Relaxed point defects in Cu2CdGeSe4 (I-42m)

Each is one defect in a periodic cell, named by the atoms that it adds and removes. Nearby atoms may have rearranged, and its site needn't be the most stable one. Unless it was free, the lattice is the bulk crystal's, which may come from another functional.

Cu in place of one Se atom (Cd6Cu13Ge6Se23, charge -4, atomic moments summing to 0.8 μB), loosely relaxed in r2SCAN:
48
Lattice="2.8868 -8.6605 -5.5411 2.8868 8.6605 -5.5411 8.6605 -2.8868 5.5411" pbc="T T T"
Cd 5.738 0.021 -10.978
Se 7.141 -1.143 -9.101
Cu 5.623 -2.804 -8.172
Cu 6.602 0.823 -7.72
Se 7.117 -4.419 -7.16
Se 10.174 -1.404 -7.216
Se 4.449 4.445 -7.115
Se 4.148 -1.538 -6.781
Cd 8.19 2.348 -6.352
Ge 5.766 0.017 -5.681
Ge 5.808 -5.739 -5.607
Cd 8.617 -2.808 -5.637
Cd 2.985 2.898 -5.575
Ge 11.491 -0.181 -5.375
Ge 5.703 5.782 -5.307
Se 9.971 1.467 -4.28
Se 7.272 4.135 -4.294
Se 7.274 -7.003 -4.163
Se 4.581 -4.314 -4.108
Se 10.255 -4.316 -4.083
Se 7.103 -1.347 -4.057
Se 4.386 1.294 -4.022
Se 13.276 -1.404 -3.581
Cu 8.696 0.026 -2.859
Cu 5.807 2.885 -2.862
Cu 8.584 5.622 -2.943
Cu 8.753 -5.668 -2.762
Cu 11.398 2.761 -2.84
Cu 6.02 -8.343 -2.687
Cu 5.915 -2.888 -2.667
Cu 2.894 -0.065 -2.728
Cu 3.243 -5.53 -2.617
Cu 11.615 -2.891 -2.632
Se 9.884 -7.415 -1.516
Se 4.234 -1.625 -1.492
Se 9.999 -1.498 -1.503
Se 1.533 1.533 -1.492
Se 7.344 1.559 -1.512
Se 10.003 4.236 -1.47
Se 7.35 -4.296 -1.403
Cd 5.785 -0.06 -0.109
Ge 8.661 -2.883 -0.021
Ge 8.649 2.913 0.007
Cd 11.254 -5.959 0.126
Se 7.31 -1.557 1.475
Se 10.008 1.568 1.478
Se 9.894 -4.204 1.59
Cu 8.643 0.006 2.778

Cu in place of one Ge atom (Cd6Cu13Ge5Se24, charge -3), relaxed in r2SCAN:
48
Lattice="2.8868 -8.6605 -5.5411 2.8868 8.6605 -5.5411 8.6605 -2.8868 5.5411" pbc="T T T"
Cd 5.757 0.002 -10.994
Cu 5.72 -2.876 -8.299
Cu 8.648 0.026 -8.294
Se 4.475 -1.287 -7.073
Se 7.088 1.312 -7.071
Se 7.09 -4.415 -7.027
Se 10.196 -1.346 -7.042
Se 4.436 4.421 -7.033
Cd 2.981 -2.792 -5.656
Cu 5.767 0.023 -5.569
Cd 8.578 2.793 -5.624
Ge 5.758 -5.74 -5.539
Ge 11.529 0 -5.54
Ge 5.781 5.766 -5.539
Cd 8.55 -2.801 -5.438
Cd 2.98 2.795 -5.436
Se 7.126 -7.11 -4.092
Se 4.442 -4.397 -4.053
Se 10.203 -4.423 -4.086
Se 7.064 -1.291 -4.037
Se 12.854 -1.306 -4.003
Se 4.474 1.305 -4.019
Se 10.204 1.334 -4.038
Se 7.109 4.417 -4.035
Se 4.457 7.091 -4.016
Cu 2.933 -5.776 -2.758
Cu 8.666 -5.771 -2.79
Cu 5.86 -2.884 -2.769
Cu 8.655 -0.068 -2.797
Cu 2.898 0.045 -2.789
Cu 5.714 2.881 -2.771
Cu 11.552 2.877 -2.758
Cu 8.649 5.77 -2.761
Cu 11.551 -2.919 -2.748
Se 7.344 1.552 -1.575
Se 9.992 -7.315 -1.486
Se 7.34 -4.259 -1.454
Se 4.216 -1.581 -1.539
Se 10.02 -1.557 -1.468
Se 1.521 1.538 -1.459
Se 10.005 4.223 -1.471
Cd 5.78 0.005 -0.087
Ge 8.69 -2.904 0.003
Ge 8.633 2.862 -0.004
Se 10.009 -4.233 1.514
Se 7.315 -1.552 1.476
Se 9.989 1.532 1.469
Cu 8.651 -0.004 2.782

Cu in place of one Ge atom (Cd6Cu13Ge5Se24, charge -2, atomic moments summing to 0.9 μB), relaxed in r2SCAN:
48
Lattice="2.8868 -8.6605 -5.5411 2.8868 8.6605 -5.5411 8.6605 -2.8868 5.5411" pbc="T T T"
Cd 5.762 0.004 -11.004
Cu 5.713 -2.88 -8.307
Se 4.457 -1.301 -7.066
Se 7.09 1.319 -7.064
Se 7.089 -4.413 -7.037
Se 10.192 -1.337 -7.039
Se 4.441 4.41 -7.031
Cd 2.957 -2.807 -5.646
Cu 5.768 0.015 -5.565
Cd 8.586 2.807 -5.619
Ge 5.763 -5.751 -5.546
Cd 8.547 -2.793 -5.456
Ge 11.532 0 -5.539
Ge 5.771 5.761 -5.529
Cd 2.985 2.786 -5.443
Se 7.133 -7.106 -4.095
Se 4.454 -4.395 -4.069
Se 10.194 -4.421 -4.09
Se 7.048 -1.276 -4.015
Se 12.863 -1.303 -4.007
Se 4.492 1.283 -3.999
Se 10.207 1.335 -4.044
Se 7.107 4.419 -4.038
Se 4.456 7.097 -4.013
Cu 5.772 -8.617 -2.76
Cu 2.949 -5.762 -2.773
Cu 8.667 -5.767 -2.788
Cu 5.852 -2.88 -2.764
Cu 11.549 -2.921 -2.766
Cu 8.659 -0.065 -2.793
Cu 2.898 0.037 -2.778
Cu 5.72 2.879 -2.762
Cu 11.554 2.871 -2.752
Cu 8.643 5.773 -2.761
Se 7.353 1.557 -1.553
Se 9.984 -7.322 -1.491
Se 7.339 -4.251 -1.465
Se 4.204 -1.592 -1.522
Se 10.023 -1.564 -1.474
Se 1.526 1.538 -1.474
Se 10.007 4.228 -1.477
Cd 5.781 -0.002 -0.08
Ge 8.681 -2.902 0.007
Ge 8.645 2.875 -0.006
Se 10.002 -4.235 1.51
Se 7.315 -1.552 1.478
Se 9.99 1.527 1.466
Cu 8.648 -0.001 2.782

Cd in place of one Se atom (Cd7Cu12Ge6Se23, charge +2), relaxed in r2SCAN:
48
Lattice="2.8868 -8.6605 -5.5411 2.8868 8.6605 -5.5411 8.6605 -2.8868 5.5411" pbc="T T T"
Cu 5.744 -2.859 -8.258
Cd 7.199 1.434 -7.422
Se 7.095 -4.45 -7.047
Se 4.44 -1.36 -6.968
Se 10.155 -1.379 -7.005
Se 4.406 4.403 -7.007
Ge 5.772 -5.805 -5.591
Ge 11.515 -0.008 -5.561
Cd 8.594 -2.93 -5.467
Ge 5.791 0.016 -5.516
Cd 2.854 2.85 -5.455
Se 12.852 -1.374 -4.057
Se 4.411 7.091 -4.056
Se 7.16 -7.042 -4.039
Se 4.517 -4.442 -4.023
Se 10.258 -4.403 -4.033
Se 7.078 -1.335 -4
Se 4.444 1.311 -4.008
Se 10.19 1.275 -4.014
Se 7.059 4.427 -4.035
Cu 6.072 -8.864 -3.112
Cu 2.663 -5.484 -3.111
Cu 8.743 -5.726 -2.758
Cu 2.856 -0.005 -2.765
Cu 11.521 2.846 -2.758
Cu 5.755 2.868 -2.752
Cu 8.617 5.756 -2.763
Cu 5.793 -2.879 -2.694
Cu 11.584 -2.909 -2.662
Cu 8.633 -0.042 -2.728
Se 9.976 -7.354 -1.5
Se 7.366 -4.211 -1.512
Se 9.998 -1.563 -1.469
Se 4.21 -1.542 -1.506
Se 1.528 1.543 -1.525
Se 7.325 1.555 -1.503
Se 9.965 4.194 -1.512
Cd 11.5 -5.805 0.042
Ge 2.894 -2.895 -0.032
Ge 8.672 -2.869 0.035
Cd 5.813 -0.016 -0.004
Ge 8.649 2.879 0.014
Cd 5.942 -5.62 0.172
Se 9.965 -4.241 1.526
Se 7.315 -1.569 1.527
Se 9.99 1.577 1.518
Cu 8.656 0.012 2.759
Cd 8.637 -2.91 5.491

Cd in place of one Se atom (Cd7Cu12Ge6Se23, charge -2), loosely relaxed in r2SCAN:
48
Lattice="2.8868 -8.6605 -5.5411 2.8868 8.6605 -5.5411 8.6605 -2.8868 5.5411" pbc="T T T"
Se 7.128 -1.082 -9.207
Cu 5.689 -2.739 -8.181
Cd 6.991 1.179 -7.616
Se 7.123 -4.396 -7.147
Se 10.203 -1.446 -7.085
Se 4.403 4.327 -7.093
Se 4.193 -1.458 -6.837
Ge 5.797 -5.745 -5.642
Ge 5.699 0.04 -5.565
Cd 8.549 -2.866 -5.508
Ge 11.443 -0.043 -5.535
Cd 2.963 2.834 -5.475
Ge 5.621 5.666 -5.274
Se 7.333 -6.985 -4.24
Se 10.048 1.346 -4.17
Se 4.557 -4.356 -4.098
Se 10.259 -4.363 -4.073
Se 7.277 4.2 -4.135
Se 12.87 -1.353 -4.026
Se 7.052 -1.339 -3.997
Se 4.373 1.26 -3.902
Cu 2.76 -5.453 -3.168
Cu 6.287 -8.659 -3.063
Cu 8.754 -5.712 -2.757
Cu 8.655 -0.019 -2.764
Cu 11.452 2.702 -2.81
Cu 5.808 2.876 -2.784
Cu 8.653 5.65 -2.824
Cu 11.58 -2.87 -2.654
Cu 2.845 -0.127 -2.672
Cu 5.823 -2.871 -2.639
Se 9.933 -7.408 -1.518
Se 7.396 -4.234 -1.469
Se 1.527 1.549 -1.52
Se 7.343 1.536 -1.474
Se 10.041 4.155 -1.485
Se 4.129 -1.709 -1.43
Se 9.998 -1.521 -1.439
Cd 5.592 -5.969 -0.463
Cd 5.784 -0.161 -0.159
Ge 8.669 -2.897 0.031
Ge 8.666 2.884 0.02
Cd 11.507 5.779 -0.021
Cd 11.321 -5.886 0.102
Se 7.323 -1.568 1.509
Se 10.045 1.609 1.515
Se 9.891 -4.251 1.604
Cu 8.68 0.039 2.735

Cd in place of one Se atom (Cd7Cu12Ge6Se23, charge -4), loosely relaxed in r2SCAN:
48
Lattice="2.8868 -8.6605 -5.5411 2.8868 8.6605 -5.5411 8.6605 -2.8868 5.5411" pbc="T T T"
Se 6.893 -1.083 -9.077
Cu 5.556 -2.816 -8.064
Cd 6.9 1.265 -7.592
Se 10.104 -1.534 -7.452
Se 4.491 4.588 -6.877
Se 4.062 -1.538 -6.727
Cd 8.651 2.437 -5.941
Cd 8.643 -2.815 -5.727
Ge 5.807 -5.773 -5.632
Ge 5.647 -0.003 -5.612
Ge 11.442 -0.394 -5.455
Cd 2.991 2.914 -5.539
Cd 14.235 -2.72 -5.347
Ge 5.904 5.938 -5.178
Se 7.314 4.063 -4.263
Se 7.322 -7.012 -4.214
Se 4.666 -4.255 -4.14
Se 10.24 -4.305 -4.082
Se 7.192 -1.294 -4.127
Se 10.249 1.37 -4.084
Se 4.349 1.291 -3.951
Se 13.126 -1.185 -3.528
Cu 6.068 -8.651 -3.195
Cu 8.649 5.531 -2.971
Cu 2.936 -5.15 -2.921
Cu 8.707 0.056 -2.819
Cu 5.81 2.869 -2.849
Cu 8.812 -5.728 -2.733
Cu 6.024 -2.831 -2.74
Cu 2.869 -0.09 -2.686
Cu 11.611 -2.883 -2.621
Cu 11.497 2.861 -2.642
Se 4.331 -1.626 -1.58
Se 4.206 4.221 -1.641
Se 9.869 -7.501 -1.494
Se 7.419 -4.264 -1.458
Se 10.002 -1.494 -1.463
Se 1.493 1.491 -1.456
Se 7.361 1.587 -1.503
Se 10.005 4.282 -1.399
Cd 5.844 -0.097 -0.146
Ge 8.691 -2.886 0.01
Ge 8.657 2.924 0.035
Cd 11.189 -6.045 0.181
Se 7.322 -1.594 1.493
Se 9.997 1.574 1.512
Se 9.909 -4.213 1.606
Cu 8.66 -0.011 2.78

Cd in place of one Se atom (Cd7Cu12Ge6Se23, charge +1, atomic moments summing to 0.7 μB), relaxed in r2SCAN:
48
Lattice="2.8868 -8.6605 -5.5411 2.8868 8.6605 -5.5411 8.6605 -2.8868 5.5411" pbc="T T T"
Cu 5.74 -2.872 -8.272
Cd 7.277 1.498 -7.376
Se 7.095 -4.45 -7.053
Se 4.401 -1.39 -6.985
Se 10.158 -1.382 -6.992
Se 4.406 4.415 -6.99
Ge 5.764 -5.791 -5.587
Ge 5.796 0.03 -5.578
Cd 8.57 -2.917 -5.451
Ge 11.508 -0.001 -5.544
Ge 5.787 5.76 -5.54
Cd 2.88 2.845 -5.436
Se 7.179 -7.041 -4.073
Se 4.507 -4.413 -4.044
Se 10.25 -4.401 -4.044
Se 12.858 -1.359 -4.039
Se 7.06 -1.336 -4
Se 4.431 1.284 -4.005
Se 10.174 1.283 -4.014
Se 7.074 4.411 -4.03
Se 4.414 7.101 -4.036
Cu 6.09 -8.853 -3.101
Cu 2.679 -5.476 -3.084
Cu 8.739 -5.731 -2.754
Cu 11.516 2.839 -2.758
Cu 5.74 2.856 -2.76
Cu 8.615 5.756 -2.764
Cu 5.804 -2.89 -2.68
Cu 11.574 -2.905 -2.681
Cu 8.629 -0.057 -2.724
Cu 2.861 -0.024 -2.75
Se 9.967 -7.359 -1.499
Se 7.398 -4.197 -1.495
Se 4.209 -1.566 -1.496
Se 10.018 -1.548 -1.459
Se 1.528 1.54 -1.517
Se 7.328 1.558 -1.513
Se 9.972 4.2 -1.504
Cd 11.487 -5.794 0.021
Ge 8.687 -2.862 0.033
Cd 5.813 -0.02 -0.025
Ge 8.645 2.881 0.01
Cd 11.525 5.759 -0.028
Cd 5.884 -5.681 0.059
Se 9.961 -4.24 1.533
Se 7.314 -1.567 1.522
Se 9.982 1.569 1.511
Cu 8.653 0.007 2.763

Cd in place of one Se atom (Cd7Cu12Ge6Se23, charge -1, atomic moments summing to 0.7 μB), relaxed in r2SCAN:
48
Lattice="2.8868 -8.6605 -5.5411 2.8868 8.6605 -5.5411 8.6605 -2.8868 5.5411" pbc="T T T"
Cu 5.709 -2.831 -8.256
Cd 7.182 1.331 -7.523
Se 7.073 -4.44 -7.087
Se 10.179 -1.442 -7.025
Se 4.381 4.411 -7.014
Se 4.264 -1.465 -6.944
Ge 5.75 -5.783 -5.596
Ge 5.744 0.009 -5.631
Cd 8.532 -2.902 -5.482
Cd 14.406 -2.88 -5.506
Ge 11.474 -0.034 -5.518
Cd 2.902 2.833 -5.462
Ge 5.74 5.746 -5.461
Se 7.25 -7.034 -4.157
Se 4.503 -4.367 -4.079
Se 10.229 -4.394 -4.072
Se 10.106 1.337 -4.081
Se 7.123 4.332 -4.059
Se 7.04 -1.352 -4.005
Se 12.894 -1.347 -3.977
Se 4.386 1.259 -3.984
Se 4.398 7.225 -3.921
Cu 6.195 -8.806 -3.092
Cu 2.726 -5.457 -3.065
Cu 8.644 -0.054 -2.78
Cu 11.453 2.801 -2.757
Cu 5.723 2.856 -2.77
Cu 8.638 5.704 -2.812
Cu 8.739 -5.732 -2.747
Cu 5.817 -2.905 -2.666
Cu 11.557 -2.905 -2.703
Cu 2.842 -0.069 -2.723
Se 9.94 -7.403 -1.52
Se 7.393 -4.228 -1.472
Se 4.19 -1.613 -1.488
Se 10.008 -1.538 -1.474
Se 1.507 1.524 -1.511
Se 7.336 1.552 -1.535
Se 9.99 4.212 -1.471
Cd 5.689 -5.847 -0.216
Cd 5.81 -0.056 -0.101
Cd 11.382 -5.85 0.038
Ge 8.678 -2.885 0.018
Ge 8.635 2.881 0.001
Se 7.307 -1.562 1.492
Se 9.991 1.575 1.493
Se 9.918 -4.255 1.563
Cu 8.663 -0.003 2.737

Cd in place of one Se atom (Cd7Cu12Ge6Se23, charge -3, atomic moments summing to 0.7 μB), loosely relaxed in r2SCAN:
48
Lattice="2.8868 -8.6605 -5.5411 2.8868 8.6605 -5.5411 8.6605 -2.8868 5.5411" pbc="T T T"
Cd 5.738 0.038 -10.989
Se 7.118 -1.118 -9.118
Cu 5.653 -2.782 -8.122
Cd 6.93 1.22 -7.624
Se 10.191 -1.492 -7.188
Se 7.118 -4.424 -7.137
Se 4.421 4.419 -7.045
Se 4.168 -1.494 -6.78
Ge 5.806 -5.766 -5.619
Cd 8.592 -2.848 -5.587
Ge 5.699 0.027 -5.573
Ge 11.471 -0.147 -5.459
Cd 2.965 2.874 -5.499
Ge 5.689 5.783 -5.294
Se 7.342 -6.994 -4.202
Se 7.268 4.187 -4.195
Se 4.625 -4.285 -4.115
Se 10.274 -4.318 -4.072
Se 10.096 1.409 -4.12
Se 7.121 -1.315 -4.035
Se 4.368 1.287 -3.926
Se 13.064 -1.333 -3.772
Cu 2.859 -5.321 -3.081
Cu 6.22 -8.623 -3.021
Cu 8.659 5.608 -2.893
Cu 8.787 -5.68 -2.77
Cu 8.681 0.028 -2.775
Cu 5.806 2.89 -2.824
Cu 5.918 -2.847 -2.663
Cu 2.865 -0.102 -2.683
Cu 11.458 2.799 -2.73
Cu 11.601 -2.882 -2.619
Se 9.913 -7.408 -1.525
Se 7.404 -4.25 -1.453
Se 4.227 -1.649 -1.476
Se 10.004 -1.504 -1.459
Se 1.521 1.521 -1.493
Se 7.345 1.579 -1.486
Se 10.028 4.232 -1.431
Cd 5.639 -6.066 -0.434
Cd 5.822 -0.107 -0.127
Ge 8.686 -2.889 0.021
Ge 8.668 2.909 0.03
Cd 11.282 -5.95 0.125
Se 7.334 -1.566 1.504
Se 10.034 1.602 1.521
Se 9.909 -4.234 1.602
Cu 8.674 0.016 2.761

Cd in place of one Cu atom (Cd7Cu11Ge6Se24, charge +1), relaxed in r2SCAN:
48
Lattice="2.8868 -8.6605 -5.5411 2.8868 8.6605 -5.5411 8.6605 -2.8868 5.5411" pbc="T T T"
Cu 5.775 -2.898 -8.3
Se 7.126 -4.45 -7.068
Se 4.472 -1.315 -7.067
Se 10.197 -1.341 -7.066
Se 7.248 1.238 -6.919
Se 4.302 4.544 -6.919
Ge 5.808 -5.784 -5.589
Cd 8.654 -2.892 -5.549
Ge 5.764 -0.032 -5.495
Se 4.554 -4.293 -4.168
Se 12.764 -1.481 -4.167
Se 7.104 -7.087 -4.054
Se 10.183 -4.46 -4.051
Se 7.126 -1.338 -4.027
Se 4.455 1.324 -4.021
Se 10.247 1.301 -4.005
Se 7.096 4.449 -4.016
Se 4.43 7.109 -4.035
Cu 5.817 -8.686 -2.837
Cd 2.883 -5.773 -2.789
Cu 8.652 -5.787 -2.762
Cu 2.885 0 -2.761
Cu 8.654 -0.005 -2.758
Cu 5.788 2.869 -2.757
Cu 8.653 5.781 -2.768
Cu 11.49 -2.958 -2.719
Cu 5.831 -2.844 -2.696
Se 9.985 -7.351 -1.517
Se 7.34 -4.235 -1.486
Se 4.216 -1.558 -1.498
Se 9.987 -1.563 -1.492
Se 7.331 1.542 -1.502
Se 1.556 1.564 -1.524
Se 9.965 4.2 -1.528
Cd 11.499 -5.719 -0.091
Ge 8.618 -8.651 -0.043
Ge 2.91 -2.854 0.04
Ge 8.648 -2.876 0.007
Cd 5.78 0.001 0.001
Ge 8.646 2.886 0.001
Cd 5.838 -5.732 0.095
Cd 11.479 -0.047 0.088
Se 10.012 -4.198 1.478
Se 7.324 -1.556 1.505
Se 9.967 1.58 1.527
Cu 8.643 -5.716 2.709
Cu 8.659 -0.007 2.769
Cd 8.701 -2.947 5.451

Cd in place of one Ge atom (Cd7Cu12Ge5Se24, charge -2), loosely relaxed in r2SCAN:
48
Lattice="2.8868 -8.6605 -5.5411 2.8868 8.6605 -5.5411 8.6605 -2.8868 5.5411" pbc="T T T"
Cd 5.747 0.003 -10.99
Cu 5.726 -2.939 -8.387
Se 4.335 -1.424 -7.217
Se 7.217 1.443 -7.194
Se 10.199 -1.335 -7.058
Se 7.079 -4.398 -7.036
Se 4.437 4.435 -7.035
Cd 8.628 2.84 -5.569
Ge 5.764 -5.731 -5.543
Cd 8.594 -2.833 -5.505
Cd 5.767 0.002 -5.549
Ge 11.519 0 -5.542
Cd 2.954 2.835 -5.485
Ge 5.781 5.765 -5.534
Se 7.154 -7.095 -4.125
Se 10.165 -4.463 -4.118
Se 4.453 -4.37 -4.072
Se 12.845 -1.296 -4.01
Se 10.209 1.327 -4.025
Se 7.119 4.436 -4.032
Se 4.453 7.085 -4.023
Se 7.217 -1.419 -3.885
Se 4.341 1.427 -3.877
Cu 11.493 -2.915 -2.851
Cu 5.812 -8.646 -2.829
Cu 8.661 -5.786 -2.775
Cu 2.904 -5.714 -2.814
Cu 11.545 2.879 -2.756
Cu 8.661 5.772 -2.757
Cu 5.824 -2.928 -2.702
Cu 2.836 0.019 -2.7
Cu 8.715 -0.025 -2.703
Cu 5.761 2.935 -2.731
Se 7.35 1.572 -1.554
Se 9.976 -7.339 -1.49
Se 4.214 -1.579 -1.516
Se 10.056 -1.586 -1.457
Se 10.009 4.225 -1.474
Se 7.368 -4.264 -1.436
Se 1.49 1.561 -1.429
Cd 11.572 -5.721 -0.081
Cd 5.804 -0.002 -0.081
Ge 8.703 -2.9 0.018
Ge 8.645 2.873 -0.01
Se 9.956 1.498 1.437
Se 10.009 -4.234 1.531
Se 7.323 -1.561 1.479
Cu 8.64 -0.01 2.783

Cd in place of one Ge atom (Cd7Cu12Ge5Se24, charge -1, atomic moments summing to 0.9 μB), loosely relaxed in r2SCAN:
48
Lattice="2.8868 -8.6605 -5.5411 2.8868 8.6605 -5.5411 8.6605 -2.8868 5.5411" pbc="T T T"
Cd 5.752 0.004 -10.993
Cu 5.718 -2.93 -8.39
Se 4.323 -1.425 -7.213
Se 7.216 1.445 -7.192
Se 10.19 -1.332 -7.064
Se 7.075 -4.389 -7.043
Se 4.438 4.424 -7.034
Ge 5.764 -5.736 -5.551
Cd 5.771 0.002 -5.558
Cd 8.63 2.843 -5.563
Cd 8.599 -2.831 -5.508
Ge 11.516 -0.002 -5.548
Cd 2.956 2.84 -5.474
Ge 5.778 5.759 -5.534
Se 7.157 -7.089 -4.129
Se 10.165 -4.467 -4.118
Se 4.46 -4.372 -4.074
Se 12.847 -1.296 -4.015
Se 10.211 1.325 -4.027
Se 7.114 4.434 -4.032
Se 4.456 7.088 -4.024
Se 7.212 -1.413 -3.879
Se 4.352 1.414 -3.868
Cu 11.486 -2.915 -2.857
Cu 5.816 -8.63 -2.839
Cu 8.66 -5.781 -2.773
Cu 2.911 -5.712 -2.822
Cu 11.549 2.873 -2.753
Cu 8.656 5.773 -2.757
Cu 5.83 -2.924 -2.701
Cu 2.842 0.019 -2.693
Cu 8.721 -0.032 -2.703
Cu 5.757 2.931 -2.726
Se 9.97 -7.34 -1.495
Se 4.211 -1.585 -1.509
Se 10.062 -1.589 -1.452
Se 7.354 1.571 -1.543
Se 10.015 4.23 -1.478
Se 7.366 -4.264 -1.439
Se 1.49 1.561 -1.439
Cd 11.558 -5.732 -0.072
Cd 5.804 -0.008 -0.078
Ge 8.696 -2.903 0.022
Ge 8.657 2.881 -0.017
Se 9.95 1.502 1.443
Se 10.008 -4.234 1.533
Se 7.322 -1.563 1.479
Cu 8.635 -0.009 2.784

Ge in place of one Se atom (Cd6Cu12Ge7Se23, charge -2), relaxed in r2SCAN:
48
Lattice="2.8868 -8.6605 -5.5411 2.8868 8.6605 -5.5411 8.6605 -2.8868 5.5411" pbc="T T T"
Cd 5.793 0.014 -10.94
Cu 5.759 -2.846 -8.296
Cu 5.749 2.956 -8.23
Ge 7.095 1.319 -7.338
Se 10.241 -1.403 -7.097
Se 4.36 4.477 -7.07
Se 7.098 -4.447 -7.046
Se 4.402 -1.363 -6.977
Ge 5.886 0.114 -5.654
Cd 8.492 2.732 -5.725
Ge 5.765 -5.759 -5.527
Cd 8.623 -2.836 -5.546
Ge 11.503 -0.045 -5.523
Cd 2.942 2.857 -5.516
Ge 5.73 5.729 -5.502
Se 7.161 -7.093 -4.083
Se 10.227 -4.402 -4.054
Se 10.175 1.351 -4.069
Se 4.432 -4.42 -4.044
Se 7.063 -1.348 -4.036
Se 12.923 -1.261 -3.977
Se 4.434 1.292 -4.021
Se 7.124 4.398 -4.043
Se 4.51 7.141 -3.964
Cu 8.671 -5.743 -2.773
Cu 11.61 -2.878 -2.766
Cu 8.669 -0.044 -2.812
Cu 5.769 2.863 -2.77
Cu 11.464 2.919 -2.8
Cu 5.859 -8.647 -2.721
Cu 5.788 -2.916 -2.737
Cu 2.874 -0.022 -2.747
Se 9.961 -7.345 -1.497
Se 7.334 -4.237 -1.459
Se 4.204 -1.6 -1.482
Se 10.029 -1.55 -1.501
Se 1.536 1.54 -1.467
Se 7.365 1.546 -1.523
Se 10.013 4.253 -1.429
Cd 5.777 -0.011 -0.053
Cd 11.513 -5.793 -0.01
Ge 8.68 -2.885 -0.023
Ge 8.657 2.89 0.013
Se 9.974 -4.219 1.512
Se 7.343 -1.543 1.469
Se 10.004 1.555 1.5
Cu 5.819 -2.929 2.713
Cu 8.661 -0.001 2.786

Ge in place of one Se atom (Cd6Cu12Ge7Se23, charge -1, atomic moments summing to 0.7 μB), relaxed in r2SCAN:
48
Lattice="2.8868 -8.6605 -5.5411 2.8868 8.6605 -5.5411 8.6605 -2.8868 5.5411" pbc="T T T"
Cd 5.772 0.015 -11.003
Cu 5.749 -2.857 -8.283
Ge 7.129 1.34 -7.304
Se 7.103 -4.449 -7.057
Se 10.185 -1.352 -7.057
Se 4.405 -1.364 -6.974
Se 4.425 4.411 -7.037
Cd 8.519 2.749 -5.68
Ge 5.768 -5.764 -5.558
Ge 5.864 0.097 -5.631
Cd 8.608 -2.873 -5.516
Ge 11.495 -0.003 -5.523
Cd 2.905 2.847 -5.485
Ge 5.769 5.732 -5.507
Se 7.173 -7.064 -4.097
Se 4.473 -4.393 -4.065
Se 10.232 -4.408 -4.051
Se 7.071 -1.333 -4.035
Se 12.878 -1.293 -4.016
Se 4.448 1.293 -4.019
Se 10.186 1.354 -4.041
Se 7.125 4.414 -4.033
Se 4.46 7.108 -4.017
Cu 5.869 -8.648 -2.862
Cu 2.897 -5.691 -2.837
Cu 8.677 -5.73 -2.764
Cu 8.669 -0.038 -2.795
Cu 5.777 2.869 -2.767
Cu 11.521 2.873 -2.754
Cu 8.659 5.753 -2.767
Cu 5.814 -2.902 -2.725
Cu 11.592 -2.892 -2.742
Cu 2.882 -0.019 -2.75
Se 9.958 -7.347 -1.499
Se 4.206 -1.595 -1.487
Se 10.013 -1.556 -1.483
Se 1.538 1.541 -1.485
Se 7.355 1.544 -1.518
Se 10.009 4.231 -1.462
Se 7.338 -4.236 -1.445
Cd 11.491 -5.775 -0.007
Ge 8.667 -2.886 0.003
Cd 5.791 -0.023 -0.049
Ge 8.653 2.887 0.009
Se 9.971 -4.217 1.531
Se 7.324 -1.554 1.5
Se 9.99 1.562 1.508
Cu 8.656 -0.002 2.784

Ge in place of one Cu atom (Cd6Cu11Ge7Se24, charge +3), relaxed in r2SCAN:
48
Lattice="2.8868 -8.6605 -5.5411 2.8868 8.6605 -5.5411 8.6605 -2.8868 5.5411" pbc="T T T"
Cu 5.781 -2.912 -8.295
Se 4.458 -1.351 -7.062
Se 7.091 -4.451 -7.021
Se 10.205 -1.339 -7.035
Se 7.148 1.318 -7.037
Se 4.385 4.443 -6.99
Ge 5.817 -5.867 -5.59
Cd 8.658 -2.907 -5.529
Ge 5.683 -0.04 -5.48
Se 4.453 -4.386 -4.087
Se 10.255 -4.417 -4.056
Se 12.861 -1.382 -4.082
Se 7.147 -7.083 -4.036
Se 7.094 -1.336 -4.044
Se 4.437 1.338 -3.993
Se 10.187 1.308 -4.032
Se 7.11 4.416 -3.989
Se 4.457 7.058 -4.022
Cu 5.823 -8.673 -2.845
Ge 2.878 -5.759 -2.787
Cu 8.7 -5.733 -2.782
Cu 2.85 0.006 -2.763
Cu 8.631 -0.016 -2.758
Cu 11.508 2.88 -2.796
Cu 8.659 5.77 -2.764
Cu 5.77 -2.856 -2.729
Cu 11.555 -2.91 -2.723
Cu 5.773 2.886 -2.712
Se 10.006 -7.34 -1.557
Se 7.338 -4.213 -1.529
Se 9.971 -1.577 -1.516
Se 4.211 -1.528 -1.502
Se 1.521 1.564 -1.528
Se 7.346 1.56 -1.506
Se 10.001 4.213 -1.492
Ge 8.611 -8.574 -0.066
Cd 11.435 -5.695 -0.077
Cd 0.093 -0.084 -0.061
Ge 8.637 -2.882 0.004
Cd 5.817 0.004 -0.004
Ge 8.671 2.88 -0.001
Cd 5.847 -5.685 0.055
Ge 2.994 -2.855 0.056
Cd 11.442 -0.108 0.085
Se 9.967 -4.209 1.508
Se 7.324 -1.563 1.504
Se 10.01 1.58 1.502
Cu 8.672 0.01 2.71
